Relaxed point defects in Zr2ON2 (Ibca)

Each is one defect in a periodic cell, named by the atoms that it adds and removes. Nearby atoms may have rearranged, and its site needn't be the most stable one. Unless it was free, the lattice is the bulk crystal's, which may come from another functional.

N in place of one O atom (N65O31Zr64, charge -1), relaxed in r2SCAN:
160
Lattice="0 -10.099 -10.1575 0 -10.099 10.1575 -10.1608 -10.099 0" pbc="T T T"
N -1.545 -11.28 -9.028
O -4.029 -13.55 -8.907
N -6.314 -16.236 -8.643
Zr -7.563 -17.707 -7.571
Zr -4.758 -15.157 -7.611
Zr -2.54 -12.624 -7.616
Zr -0.322 -10.098 -7.619
N -8.936 -19.101 -6.607
N -6.322 -14.052 -6.6
N -3.839 -11.194 -6.603
N -6.132 -18.615 -6.311
O -3.999 -16.72 -6.32
O -1.049 -11.699 -6.326
N -8.63 -16.322 -6.204
N -3.532 -13.961 -6.205
N -1.552 -8.923 -6.212
Zr -10.156 -17.674 -5.506
Zr -5.079 -12.625 -5.5
Zr -7.582 -19.884 -5.114
Zr -2.543 -15.433 -5.077
Zr -7.623 -14.876 -5.08
Zr -2.539 -10.381 -5.078
Zr -10.148 -22.714 -4.654
Zr -5.112 -17.711 -4.668
N -8.614 -21.38 -3.939
N -3.533 -19.027 -3.936
N -6.631 -16.325 -3.938
N -1.54 -13.968 -3.945
N -3.536 -8.924 -3.947
O -9.102 -18.594 -3.836
O -1.046 -16.75 -3.832
O -6.126 -13.548 -3.829
O -4.028 -11.701 -3.83
O -1.048 -6.652 -3.83
N -8.914 -24.156 -3.553
N -8.917 -14.054 -3.554
N -1.241 -11.192 -3.554
N -6.321 -19.103 -3.512
N -3.826 -16.232 -3.546
Zr -7.623 -22.715 -2.547
Zr -9.826 -20.201 -2.55
Zr -4.755 -20.198 -2.529
Zr -7.618 -17.67 -2.539
Zr -2.547 -17.668 -2.544
Zr -5.393 -15.156 -2.547
Zr -0.32 -15.148 -2.543
Zr -7.618 -12.628 -2.538
Zr -2.535 -12.626 -2.539
Zr -4.756 -10.101 -2.534
Zr -2.537 -7.578 -2.539
Zr -0.321 -5.052 -2.541
N -8.916 -26.35 -1.533
N -6.322 -21.301 -1.516
N -1.245 -19.103 -1.524
N -8.921 -16.243 -1.517
N -3.834 -14.048 -1.518
N -6.323 -11.197 -1.531
N -1.242 -9.002 -1.526
O -9.109 -21.799 -1.242
O -4.029 -18.598 -1.242
O -6.126 -16.748 -1.245
O -1.045 -13.545 -1.246
O -9.113 -11.705 -1.248
O -4.03 -8.497 -1.249
O -1.05 -3.451 -1.247
N -6.625 -24.077 -1.131
N -3.534 -21.382 -1.125
N -8.619 -19.021 -1.128
N -1.54 -16.323 -1.131
N -6.624 -13.972 -1.131
N -3.535 -11.276 -1.13
N -1.545 -6.227 -1.132
Zr -10.154 -27.766 -0.42
Zr -5.085 -22.733 -0.42
Zr -5.084 -12.623 -0.42
Zr -0.001 -7.576 -0.422
Zr -7.623 -25.538 0.009
Zr -7.622 -20.481 -0.001
Zr -2.537 -19.917 -0.001
Zr -7.62 -15.43 0
Zr -2.536 -14.867 0.001
Zr -7.614 -10.386 0.007
Zr -2.538 -9.817 0.002
Zr -2.54 -4.769 0.003
Zr -10.159 -22.725 0.427
Zr -5.08 -17.672 0.425
Zr -5.08 -7.573 0.424
Zr 0.001 -2.529 0.426
N -8.611 -24.064 1.132
N -6.625 -19.022 1.132
N -3.536 -16.328 1.13
N -8.621 -13.977 1.128
N -1.543 -11.277 1.133
N -6.621 -8.921 1.104
N -3.529 -6.225 1.133
O -9.128 -26.823 1.234
O -1.051 -18.6 1.248
O -6.15 -11.715 1.235
O -1.043 -8.5 1.249
O -6.128 -21.801 1.252
O -9.11 -16.753 1.251
O -4.03 -13.548 1.251
N -8.917 -21.293 1.529
N -3.838 -19.103 1.526
N -6.322 -16.249 1.525
N -1.24 -14.051 1.524
N -8.921 -11.2 1.526
N -3.826 -8.999 1.52
N -1.243 -3.954 1.527
Zr -9.833 -25.262 2.533
Zr -7.622 -22.726 2.544
Zr -5.402 -20.2 2.537
Zr -7.62 -17.675 2.539
Zr -2.539 -17.676 2.54
Zr -9.837 -15.149 2.545
Zr -4.756 -15.149 2.543
Zr -7.609 -12.622 2.534
Zr -2.542 -12.623 2.543
Zr -0.323 -10.099 2.539
Zr -2.548 -7.573 2.547
Zr -5.401 -10.059 2.572
N -8.918 -19.103 3.556
N -1.248 -16.247 3.552
N -6.321 -14.065 3.551
N -3.834 -11.204 3.565
N -1.233 -6.148 3.555
O -9.11 -23.644 3.832
O -6.129 -18.599 3.831
O -4.033 -16.753 3.832
O -9.111 -13.554 3.832
O -1.047 -11.701 3.832
N -6.624 -21.375 3.949
N -8.611 -16.331 3.949
N -3.533 -13.977 3.947
N -6.635 -11.31 3.955
N -1.544 -8.924 3.951
Zr -5.083 -12.624 4.656
Zr -0.001 -7.577 4.656
Zr -7.621 -19.919 5.081
Zr -2.54 -15.432 5.079
Zr -7.618 -14.87 5.078
Zr -2.548 -10.381 5.082
Zr -5.08 -17.676 5.503
Zr 0 -12.624 5.502
N -8.617 -21.378 6.211
N -6.624 -16.33 6.21
N -1.545 -13.973 6.211
O -9.111 -18.601 6.328
O -6.128 -13.553 6.326
O -4.034 -11.706 6.332
N -6.321 -19.105 6.601
N -3.837 -16.247 6.604
N -1.244 -11.201 6.604
Zr -9.842 -20.199 7.626
Zr -7.622 -17.679 7.623
Zr -5.406 -15.151 7.619
Zr -2.543 -12.625 7.62
N -3.839 -14.056 8.634
O -6.129 -16.755 8.908
N -8.618 -19.025 9.025
